Relaxed structures: P63/mmc V2AlC(0001) on I41/amd YVO4(110)

13 cells of V2AlC(0001) on 3 of YVO4(110), with [2-750] along [1-10]; the film is strained by +4.8% and −3.2% in the plane and −0.4% along its normal. The learned potential PET-MAD placed the film on the substrate, for up to three pairs of terminations. DFT then relaxed up to 6 Å on each side of the interface, with the rest of the substrate held and the rest of the film rigid, and the same atoms of each slab alone.

The interface (26 Al, 26 C, 96 O, 76 V and 24 Y atoms), relaxed in r2SCAN+rVV10:
248
Lattice="-8.5175 5.3275 0 -0.7395 -10.6549 0 0 0 46.08" pbc="T T F"
O -2.049 -9.444 7.003
O -2.013 -6.54 6.994
O -4.642 -4.116 7.003
O -4.606 -1.213 6.994
O -7.234 1.211 7.003
O -7.198 4.115 6.994
V -2.037 -7.99 7.865
V -4.629 -2.663 7.865
V -7.222 2.665 7.865
Y -6.298 -5.327 8.095
Y -0.373 -5.327 8.095
Y -2.965 0.001 8.095
O -3.47 -8.358 8.816
O -0.611 -7.622 8.826
O -6.062 -3.031 8.816
O -3.203 -2.294 8.826
O -8.655 2.297 8.816
O -5.796 3.033 8.826
O -4.717 -5.743 9.592
O -7.878 -4.906 9.586
O -1.953 -4.906 9.586
O -7.31 -0.416 9.592
O -1.385 -0.416 9.592
O -4.546 0.421 9.586
V -3.332 -5.327 10.504
Y -7.591 -2.663 10.45
Y -1.666 -2.663 10.45
V -5.925 0.001 10.504
V 0 0.001 10.504
Y -4.259 2.664 10.45
O -0.936 -9.244 11.424
O -3.131 -6.741 11.418
O -3.529 -3.916 11.424
O -5.724 -1.414 11.418
O -6.121 1.411 11.424
O -8.316 3.914 11.418
O -6.095 -6.743 12.074
O -6.493 -3.913 12.071
O -0.568 -3.913 12.071
O -8.688 -1.416 12.074
O -2.763 -1.416 12.074
O -3.16 1.415 12.071
Y -2.036 -7.991 13.004
V -6.295 -5.327 13.004
V -0.37 -5.327 13.004
Y -4.628 -2.664 13.004
V -2.962 0 13.004
Y -7.221 2.664 13.004
O -7.662 -5.763 13.932
O -1.738 -5.763 13.932
O -4.927 -4.892 13.932
O -4.33 -0.435 13.932
O -7.52 0.435 13.932
O -1.595 0.435 13.932
O -3.631 -7.556 14.586
O -8.959 -3.099 14.586
O -3.034 -3.099 14.586
O -6.223 -2.228 14.586
O -0.298 -2.228 14.586
O -5.627 2.228 14.586
Y -3.332 -5.327 15.515
V -7.591 -2.664 15.515
V -1.666 -2.664 15.515
Y -5.925 0 15.515
Y 0 0 15.515
V -4.259 2.664 15.515
O -5.205 -6.571 16.444
O -7.384 -4.084 16.444
O -1.459 -4.084 16.444
O -7.798 -1.243 16.444
O -1.873 -1.244 16.444
O -4.052 1.244 16.444
O -1.829 -9.412 17.098
O -2.243 -6.571 17.098
O -4.421 -4.084 17.098
O -4.836 -1.244 17.098
O -7.014 1.244 17.098
O -7.428 4.084 17.098
V -2.036 -7.991 18.027
Y -6.295 -5.327 18.027
Y -0.37 -5.327 18.027
V -4.628 -2.664 18.027
Y -2.962 0 18.027
V -7.221 2.664 18.027
O -3.404 -8.426 18.956
O -0.668 -7.556 18.956
O -5.996 -3.099 18.956
O -3.261 -2.228 18.956
O -8.589 2.229 18.956
O -5.854 3.099 18.956
O -4.7 -5.763 19.61
O -7.889 -4.892 19.61
O -1.964 -4.892 19.61
O -7.293 -0.435 19.61
O -1.368 -0.435 19.61
O -4.557 0.435 19.61
V -3.332 -5.327 20.538
Y -7.591 -2.664 20.538
Y -1.666 -2.664 20.538
V -5.925 0 20.538
V 0 0 20.538
Y -4.259 2.664 20.538
O -0.941 -9.253 21.492
O -3.124 -6.721 21.514
O -3.555 -3.909 21.464
O -5.703 -1.419 21.47
O -6.133 1.42 21.475
O -8.318 3.904 21.477
O -6.105 -6.785 22.118
O -6.538 -3.9 22.112
O -0.628 -3.9 22.145
O -8.639 -1.399 22.1
O -3.098 1.403 22.055
O -2.689 -1.46 22.162
V -6.279 -5.325 22.982
V -8.835 0.005 23.024
V -2.931 0.002 22.994
Y -7.303 2.722 23.047
Y -2.026 -8.008 23.128
Y -4.596 -2.649 23.122
O -4.371 -0.409 23.806
O -7.419 0.562 23.839
O -4.907 -4.839 23.861
O -1.626 -5.862 23.993
O -7.562 -5.805 23.998
O -1.609 0.466 23.989
O -8.837 -3.141 24.723
O -3.727 -7.668 24.772
O -0.208 -2.147 24.779
O -2.903 -3.216 24.851
O -6.069 -2.28 24.871
Y -3.387 -5.493 25.257
Y -9.183 -5.262 25.376
Y -5.921 -0.05 25.357
V -7.582 -2.536 25.801
V -1.608 -2.525 25.777
O -5.869 2.188 25.972
V -4.039 2.207 26.043
O -7.863 -0.831 26.221
O -3.895 0.466 26.35
O -1.537 -0.864 26.746
O -6.84 -4.007 26.839
O -4.796 -6.046 26.943
O -2.081 -5.358 27.015
V -6.465 2.158 27.94
V -0.938 -4.034 28.025
V -6.377 -5.554 28.096
V -5.611 -2.841 28.117
V -7.412 -0.782 28.075
V -4.593 0.11 28.148
V -1.878 0.784 28.1
V -4.464 -7.592 28.205
V -1.681 -6.851 28.202
V -3.604 -4.876 28.244
V -8.293 -3.635 28.187
V -2.635 -1.896 28.194
V -8.56 4.181 28.206
C -6.215 0.523 29.146
C -8.111 2.524 29.102
C -1.417 -8.58 29.218
C -6.109 -7.295 29.172
C -0.47 -5.654 29.213
C -8.021 -5.28 29.247
C -4.312 -1.552 29.167
C -3.415 1.317 29.235
C -3.238 -6.464 29.335
C -5.229 -4.418 29.272
C -2.387 -3.585 29.252
C -7.107 -2.382 29.258
C -1.524 -0.734 29.377
V -7.797 0.926 30.249
V -4 -3.182 30.319
V -5.885 -1.135 30.308
V -5.028 1.717 30.327
V -6.911 3.737 30.295
V -1.046 -10.152 30.375
V -2.958 -8.131 30.354
V -4.89 -6.058 30.378
V -2.037 -5.23 30.387
V -6.801 -4.037 30.381
V -1.166 -2.427 30.364
V -8.675 -1.976 30.353
V -3.133 -0.323 30.379
Al -4.581 -7.719 32.496
Al -1.79 -6.9 32.496
Al -6.49 -5.67 32.496
Al -3.698 -4.851 32.496
Al -0.907 -4.031 32.496
Al -8.399 -3.621 32.496
Al -5.607 -2.802 32.496
Al -2.816 -1.982 32.496
Al -7.516 -0.753 32.496
Al -4.724 0.067 32.496
Al -1.933 0.886 32.496
Al -6.633 2.116 32.496
Al -8.542 4.165 32.496
V -1.074 -10.169 34.641
V -2.983 -8.12 34.641
V -4.892 -6.071 34.641
V -2.1 -5.252 34.641
V -6.8 -4.022 34.641
V -4.009 -3.203 34.641
V -1.217 -2.383 34.641
V -8.709 -1.973 34.641
V -5.918 -1.154 34.641
V -3.126 -0.334 34.641
V -7.826 0.895 34.641
V -5.035 1.715 34.641
V -6.944 3.764 34.641
C -1.407 -8.532 35.764
C -3.316 -6.483 35.764
C -0.524 -5.664 35.764
C -8.016 -5.254 35.764
C -5.225 -4.434 35.764
C -2.433 -3.615 35.764
C -7.133 -2.385 35.764
C -4.342 -1.566 35.764
C -1.55 -0.746 35.764
C -6.25 0.483 35.764
C -3.459 1.303 35.764
C -8.159 2.532 35.764
C -5.368 3.352 35.764
V -4.529 -7.715 36.876
V -1.738 -6.895 36.876
V -6.438 -5.666 36.876
V -3.646 -4.846 36.876
V -0.855 -4.026 36.876
V -8.347 -3.617 36.876
V -5.555 -2.797 36.876
V -2.764 -1.977 36.876
V -7.464 -0.748 36.876
V -4.672 0.072 36.876
V -1.881 0.891 36.876
V -6.581 2.121 36.876
V -8.49 4.17 36.876
Al -1.035 -10.178 39.074
Al -2.944 -8.13 39.074
Al -4.852 -6.08 39.074
Al -2.061 -5.261 39.074
Al -6.761 -4.031 39.074
Al -3.97 -3.212 39.074
Al -1.178 -2.392 39.074
Al -8.67 -1.982 39.074
Al -5.878 -1.163 39.074
Al -3.087 -0.343 39.074
Al -7.787 0.886 39.074
Al -4.995 1.706 39.074
Al -6.904 3.755 39.074

The strained slab of P63/mmc V2AlC(0001) alone (26 Al, 26 C and 52 V atoms), relaxed in r2SCAN+rVV10:
104
Lattice="-8.5175 5.3275 0 -0.7395 -10.6549 0 0 0 24" pbc="T T F"
V -4.43 -7.656 6.543
V -1.639 -6.837 6.543
V -6.339 -5.607 6.543
V -3.547 -4.788 6.543
V -0.756 -3.968 6.543
V -8.248 -3.558 6.543
V -5.456 -2.739 6.543
V -2.665 -1.919 6.543
V -7.365 -0.69 6.543
V -4.573 0.13 6.543
V -1.782 0.95 6.543
V -6.482 2.179 6.543
V -8.391 4.228 6.543
C -1.325 -8.486 7.577
C -6.025 -7.256 7.577
C -3.233 -6.437 7.577
C -0.442 -5.617 7.577
C -7.934 -5.207 7.577
C -5.142 -4.388 7.577
C -2.351 -3.568 7.577
C -7.051 -2.339 7.577
C -4.259 -1.519 7.577
C -1.468 -0.7 7.577
C -6.168 0.53 7.577
C -3.377 1.349 7.577
C -8.077 2.579 7.577
V -1 -10.131 8.722
V -2.909 -8.082 8.722
V -4.818 -6.033 8.722
V -2.026 -5.213 8.722
V -6.726 -3.984 8.722
V -3.935 -3.164 8.722
V -1.143 -2.344 8.722
V -8.635 -1.935 8.722
V -5.843 -1.115 8.722
V -3.052 -0.295 8.722
V -7.752 0.934 8.722
V -4.961 1.754 8.722
V -6.869 3.803 8.722
Al -4.528 -7.678 10.876
Al -1.736 -6.859 10.876
Al -6.437 -5.629 10.876
Al -3.645 -4.81 10.876
Al -0.854 -3.99 10.876
Al -8.345 -3.58 10.876
Al -5.554 -2.761 10.876
Al -2.762 -1.941 10.876
Al -7.463 -0.712 10.876
Al -4.671 0.108 10.876
Al -1.88 0.928 10.876
Al -6.58 2.157 10.876
Al -8.489 4.206 10.876
V -1.021 -10.128 13.02
V -2.93 -8.079 13.02
V -4.838 -6.03 13.02
V -2.047 -5.21 13.02
V -6.747 -3.981 13.02
V -3.956 -3.161 13.02
V -1.164 -2.342 13.02
V -8.656 -1.932 13.02
V -5.864 -1.113 13.02
V -3.073 -0.293 13.02
V -7.773 0.936 13.02
V -4.982 1.756 13.02
V -6.89 3.805 13.02
C -1.354 -8.491 14.143
C -6.054 -7.262 14.143
C -3.263 -6.442 14.143
C -0.471 -5.623 14.143
C -7.963 -5.213 14.143
C -5.171 -4.393 14.143
C -2.38 -3.573 14.143
C -7.08 -2.344 14.143
C -4.289 -1.524 14.143
C -1.497 -0.705 14.143
C -6.197 0.524 14.143
C -3.406 1.344 14.143
C -8.106 2.574 14.143
V -4.476 -7.673 15.255
V -1.685 -6.854 15.255
V -6.385 -5.624 15.255
V -3.593 -4.805 15.255
V -0.802 -3.985 15.255
V -8.293 -3.575 15.255
V -5.502 -2.756 15.255
V -2.711 -1.936 15.255
V -7.411 -0.707 15.255
V -4.619 0.113 15.255
V -1.828 0.932 15.255
V -6.528 2.162 15.255
V -8.437 4.211 15.255
Al -0.982 -10.137 17.453
Al -2.89 -8.088 17.453
Al -4.799 -6.039 17.453
Al -2.008 -5.22 17.453
Al -6.708 -3.99 17.453
Al -3.916 -3.171 17.453
Al -1.125 -2.351 17.453
Al -8.617 -1.941 17.453
Al -5.825 -1.122 17.453
Al -3.034 -0.302 17.453
Al -7.734 0.927 17.453
Al -4.942 1.747 17.453
Al -6.851 3.796 17.453
